Relaxed structures: TaNb9

In TaNb9, every Ta atom was replaced by Ti, V or Hf. Each began in the structure of TaNb9, and the atoms and the lattice relaxed within its symmetry.

TiNb9 (P4/mmm), relaxed in PBEsol (VASP):
{"group": "P4/mmm", "cell": {"a": 3.27, "c": 16.233}, "sites": [["Nb", "1d", 0.5, 0.5, 0.5], ["Nb", "2g", 0, 0, 0.1976], ["Nb", "2g", 0, 0, 0.3998], ["Nb", "2h", 0.5, 0.5, 0.1001], ["Nb", "2h", 0.5, 0.5, 0.2984], ["Ti", "1a", 0, 0, 0]]}

VNb9 (P4/mmm), relaxed in PBEsol (VASP):
{"group": "P4/mmm", "cell": {"a": 3.246, "c": 16.166}, "sites": [["Nb", "1d", 0.5, 0.5, 0.5], ["Nb", "2g", 0, 0, 0.1949], ["Nb", "2g", 0, 0, 0.3982], ["Nb", "2h", 0.5, 0.5, 0.0934], ["Nb", "2h", 0.5, 0.5, 0.296], ["V", "1a", 0, 0, 0]]}

HfNb9 (P4/mmm), relaxed in PBEsol (VASP):
{"group": "P4/mmm", "cell": {"a": 3.286, "c": 16.53}, "sites": [["Hf", "1a", 0, 0, 0], ["Nb", "1d", 0.5, 0.5, 0.5], ["Nb", "2g", 0, 0, 0.2043], ["Nb", "2g", 0, 0, 0.4023], ["Nb", "2h", 0.5, 0.5, 0.1103], ["Nb", "2h", 0.5, 0.5, 0.3031]]}
